Relaxed surfaces of NbTlBr3I3 (R3)

Miller indices refer to the conventional cell with roughly a = 7.5 Å, c = 18.2 Å. A slab's termination, or an adsorbate's site, needn't be the most stable one. Unless it was free, the lattice is the bulk crystal's, which may come from another functional.

A (0001) slab (9 Br, 9 I, 3 Nb and 3 Tl atoms), relaxed in r2SCAN+rVV10 with the first 8 atoms held:
24
Lattice="7.6061 0 0 -3.8031 6.5871 0 0 0 29.7606" pbc="T T F"
I 1.388 2.614 13.341
I -2.233 4.078 13.341
I 0.845 6.482 13.341
Tl 0 0 14.77
Nb 0 4.391 14.962
Br -0.948 2.555 16.42
Br 2.064 4.489 16.42
Br -1.116 6.13 16.42
I 1.125 1.973 7.36
I -2.657 4.626 7.36
I 1.532 6.575 7.36
Nb 0 0 8.952
Tl 3.803 2.196 9.295
Br -0.882 1.857 10.433
Br 2.636 4.895 10.433
Br -1.754 6.422 10.433
I 5.279 0.506 19.292
I 1.602 1.763 19.292
I 4.529 4.319 19.292
Tl 0 4.391 20.433
Nb 3.803 2.196 20.944
Br 3.032 0.259 22.358
Br 5.866 2.496 22.358
Br 2.511 3.832 22.358

A (01-15) slab (12 Br, 12 I, 4 Nb and 4 Tl atoms), relaxed in r2SCAN+rVV10 with the first 15 atoms held:
32
Lattice="7.6061 0 0 3.8031 12.4876 0 0 0 28.7751" pbc="T T F"
I 1.57 1.703 11.674
Tl 7.606 4.589 11.735
Br 6.658 7.622 11.968
I 5.191 0.416 12.372
Nb 3.803 2.75 12.95
Br 2.687 4.974 13.403
I 4.648 10.512 13.668
Br 5.867 3.531 14.185
I 9.177 8.399 14.813
Tl 7.606 11.286 14.874
Br 2.855 1.831 15.107
I 5.191 7.112 15.511
Nb 3.803 9.447 16.089
Br 10.293 11.671 16.542
I 8.451 4.721 16.807
I 8.799 9.734 7.584
I 5.24 8.073 8.502
I 8.587 6.132 8.978
Tl 3.704 10.904 9.455
Nb 7.627 8.558 9.863
Br 6.782 10.851 10.438
I 4.655 3.813 10.49
Br 9.774 8.929 11.178
Br 5.881 10.26 17.285
I 5.376 2.588 17.956
Tl 3.797 5.413 17.99
Br 2.903 8.512 18.228
I 1.404 1.361 18.684
Nb 7.621 3.601 19.321
Br 6.461 5.844 19.652
Br 2.069 4.554 20.46
Br 6.703 2.717 21.412

A (10-14) slab (9 Br, 9 I, 3 Nb and 3 Tl atoms), relaxed in r2SCAN+rVV10 with the first 10 atoms held:
24
Lattice="7.6061 0 0 0 10.609 0 0 0 26.6909" pbc="T T F"
I 2.416 5.163 11.085
I 6.036 3.951 11.906
Br 1.116 9.432 11.911
I 2.958 1.961 13.254
Nb 3.803 4.601 13.423
Br 4.751 6.939 13.6
Tl 0 2.676 14.496
Br 1.739 5.338 14.685
I 6.219 10.319 14.78
Br 4.92 3.979 15.606
I 6.243 0.021 7.425
I 2.245 9.34 8.23
I 6.728 7.424 9.585
Nb 7.599 10.119 9.695
Br 0.954 1.778 9.908
Tl 3.798 8.19 10.802
Br 5.54 0.183 11.049
I 2.201 9.424 15.536
I 6.933 7.026 16.852
Tl 3.537 7.039 17.172
Nb 7.494 9.752 17.156
Br 0.462 1.564 17.515
Br 5.357 9.965 18.421
Br 1.337 9.116 19.116

A (2-1-13) slab (12 Br, 12 I, 4 Nb and 4 Tl atoms), relaxed in r2SCAN+rVV10 with the first 10 atoms held:
32
Lattice="7.3958 0 0 -3.9112 12.5802 0 0 0 28.1616" pbc="T T F"
Tl 0.353 11.607 12.533
Nb 3.115 3.268 12.636
I 0.756 2.206 13.645
I -0.859 7.069 13.799
Br 4.346 1.727 14.22
I -2.286 10.675 14.256
Br 3.198 5.115 14.362
Br 1.41 9.738 14.887
Tl 0.353 4.709 15.738
Nb -0.796 8.95 15.841
I 2.809 8.055 7.513
I 1.549 11.798 7.792
Br -2.221 10.758 8.402
Nb 2.99 10.167 9.375
Tl 4.554 6.097 9.481
I 0.62 9.112 10.476
I 3.024 1.381 10.594
I 1.761 5.059 10.953
Br 4.188 8.62 11.097
Br 3.148 11.978 11.129
Br 5.372 3.994 11.742
I 6.7 0.135 16.758
I 4.292 7.888 16.91
Br 0.518 7.426 17.427
Br -0.749 10.795 17.565
I 5.379 3.666 17.71
Br 1.676 2.677 17.871
Tl 2.251 10.301 18.746
Nb -0.396 1.832 19.05
I 4.706 0.699 20.086
Br -2.999 12.544 20.123
Br -0.079 3.376 20.925

A (11-23) slab (12 Br, 12 I, 4 Nb and 4 Tl atoms), relaxed in r2SCAN+rVV10 with the first 16 atoms held:
32
Lattice="7.3958 0 0 3.9112 12.5802 0 0 0 29.6723" pbc="T T F"
Br 7.683 4.612 12.669
Tl 3.131 5.925 13.245
I 6.64 11.621 13.188
Br 10.446 12.37 13.193
Br 9.471 8.929 13.335
Nb 4.281 10.166 13.349
I 5.771 7.842 13.645
I 4.344 2.92 13.799
Br 4.198 10.294 15.873
I 6.64 4.723 16.392
Br 3.05 5.472 16.398
Tl 7.042 11.607 16.45
Br 2.075 2.03 16.54
Nb 4.281 3.268 16.553
I 5.771 0.944 16.85
I 8.255 8.602 17.004
I 7.707 4.065 7.455
I 2.672 5.841 9.981
Br 6.446 6.68 9.983
Tl 6.39 0.273 10.132
Nb 7.635 4.533 10.121
Br 5.426 3.279 10.264
I 1.658 2.017 10.471
I 4.356 9.863 10.578
Br 4.178 3.406 19.083
Tl 7.15 4.669 19.591
Br 6.793 11.05 19.555
Br 6.028 7.529 19.673
I 10.462 10.413 19.663
Nb 8.206 8.96 19.803
I 2.33 6.625 20.042
Br 7.984 9.042 22.256

A (20-25) slab (15 Br, 15 I, 5 Nb and 5 Tl atoms), relaxed in r2SCAN+rVV10 with the first 19 atoms held:
40
Lattice="7.6061 0 0 -3.8031 16.192 0 0 0 29.1355" pbc="T T F"
Br 1.116 13.067 12.062
Nb 0 2.845 12.216
I 2.416 8.722 12.232
I 6.761 0.237 12.653
Br 5.542 3.851 13.276
I -1.57 7.73 13.308
Tl 3.803 1.216 13.7
Br 4.751 11.025 14.276
Br 1.116 2.738 14.483
Nb 3.803 8.708 14.637
I -1.388 14.585 14.653
I 2.958 6.1 15.074
Br 1.739 9.714 15.697
I 2.233 13.592 15.729
Tl 0 7.079 16.121
Br 4.751 0.696 16.696
Br 4.92 8.601 16.904
I 6.219 4.256 17.074
Nb 0 14.571 17.058
I -1.387 13.189 7.43
I 2.23 12.085 8.504
Br 0.965 15.45 9.418
Nb -0.014 13.215 9.742
I 6.349 2.826 9.821
I -0.88 10.558 10.266
Br -2.062 14.17 10.924
I 2.306 1.812 10.963
Tl 3.804 11.588 11.264
Br 0.954 5.123 11.89
I -0.762 11.937 17.538
I 2.206 3.515 18.012
Br -2.09 15.478 18.212
Tl 3.755 12.77 18.406
Br 0.489 6.662 19.309
Br 1.163 14.512 19.357
Nb -0.102 4.236 19.489
I 6.93 1.524 19.851
Tl 3.579 1.83 20.326
Br 5.364 4.747 20.703
Br 1.331 4.073 21.583

A (01-12) slab (9 Br, 9 I, 3 Nb and 3 Tl atoms), relaxed in r2SCAN+rVV10 with the first 10 atoms held:
24
Lattice="7.6061 0 0 0 7.3958 0 0 0 30.368" pbc="T T F"
Br 6.658 7.109 12.378
I 4.648 3.052 12.69
Tl 0 4.265 13.454
I 1.57 1.625 14.624
Br 2.687 5.321 14.801
Nb 3.803 3.115 15.334
I 5.191 0.756 15.802
Br 5.867 4.346 16.122
Br 2.855 3.198 17.678
I 0.845 6.537 17.99
I 0.995 7.124 7.427
Tl 3.768 1.211 8.413
I 5.316 5.817 9.169
Br 6.635 1.986 9.582
Nb 0.045 7.123 10.106
I 1.361 4.754 10.433
Br 2.108 0.919 10.969
Tl 3.782 0.308 18.788
I 5.345 5.132 19.938
Br 6.49 1.393 20.049
Nb 7.605 6.602 20.749
I 1.344 4.294 21.109
Br 2.076 0.52 21.391
Br 6.674 6.75 23.007

A (10-11) slab (9 Br, 9 I, 3 Nb and 3 Tl atoms), relaxed in r2SCAN+rVV10 with the first 8 atoms held:
24
Lattice="7.6061 0 0 -3.8031 6.3431 0 0 0 31.5041" pbc="T T F"
I 2.416 0.944 13.57
Br 4.751 3.853 14.58
I 6.036 0.437 14.943
Nb 3.803 1.849 15.798
Br 1.739 3.183 16.394
I -0.845 5.948 17.198
Tl 0 0.909 17.792
Br 4.92 2.615 17.934
I -1.357 3.337 7.418
Br 0.932 6.239 8.439
I 2.236 2.764 8.75
Nb -0.002 4.265 9.559
Br -2.072 5.509 10.323
I -0.8 1.965 11.043
Tl 3.823 3.131 11.52
Br 1.189 4.937 11.734
I 2.107 4.829 19.831
I -1.726 5.21 20.904
Br -0.352 1.655 21.185
Nb 3.404 5.585 22.091
I 3.346 2.98 22.99
Br 1.28 6.093 23.364
Tl -0.907 3.544 23.643
Br -2.903 6.336 24.185

A (10-10) slab (15 Br, 15 I, 5 Nb and 5 Tl atoms), relaxed in r2SCAN+rVV10 with the first 17 atoms held:
40
Lattice="7.6061 0 0 0 17.8528 0 0 0 27.5949" pbc="T T F"
Br 1.739 13.431 11.52
I 6.219 4.401 11.841
Br 0.948 7.48 11.781
Br 4.92 13.431 13.161
I 2.233 4.401 13.305
I 2.958 10.352 13.512
Nb 0 6.022 13.618
Tl 0 11.781 13.618
Br 5.542 7.48 13.715
Br 4.751 1.529 13.977
I 2.416 16.303 14.037
Br 1.116 7.48 15.357
I 6.036 16.303 15.5
I 6.761 4.401 15.708
Nb 3.803 0.071 15.814
Tl 3.803 5.83 15.814
Br 1.739 1.529 15.911
Br 0.884 1.655 7.39
I 6.275 16.367 7.468
I 2.26 16.363 8.882
Nb 7.605 0.173 9.129
Br 5.514 1.585 9.414
I 2.534 10.336 9.639
Br 4.768 13.464 9.607
Br 1.181 1.548 10.936
I 6.108 10.37 11.166
Nb 3.816 11.991 11.319
I 6.801 16.377 11.331
Tl 3.824 17.671 11.349
I 6.251 10.139 16.282
Br 0.696 13.359 16.296
Br 4.799 13.282 17.245
Br 4.912 1.562 17.57
Nb 6.92 12.131 17.97
I 2.956 16.352 18.019
Tl 7.545 17.654 17.974
I 1.623 10.702 18.715
Br 7.46 14.103 19.601
Tl 3.154 13.297 19.882
I 5.61 10.952 20.138

A (02-21) slab (12 Br, 12 I, 4 Nb and 4 Tl atoms), relaxed in r2SCAN+rVV10 with the first 11 atoms held:
32
Lattice="7.6061 0 0 -3.8031 12.1027 0 0 0 28.9166" pbc="T T F"
I -2.233 9.327 12.992
Nb 0 10.977 12.978
Br 5.867 0.326 13.147
I 0.845 3.114 13.868
Tl 3.803 4.538 14.023
I 1.388 9.061 14.432
Br -1.116 6.078 14.772
Br -0.948 12.078 15.049
I 5.373 2.678 16.231
Nb 0 4.328 16.217
Br 2.064 5.78 16.386
I 5.797 4.913 7.464
Tl 0.655 7.191 8.159
Br 3.955 7.908 8.569
I 2.176 4.409 8.829
Nb 4.49 5.679 9.808
I 0.854 9.828 10.517
Br -0.998 6.665 10.743
Tl 3.854 11.132 10.812
I 5.161 3.396 11.096
Br 2.676 0.632 11.517
Br 3.11 6.578 11.685
I 4.621 8.638 17.077
Tl -0.016 9.919 17.321
I 1.334 2.423 17.621
Br 2.633 11.533 18.02
Br -0.931 5.436 18.223
I 1.558 8.172 19.49
Br -1.709 11.312 19.524
Nb 3.812 9.856 19.55
I -2.447 7.925 20.862
Br 2.93 10.99 21.533
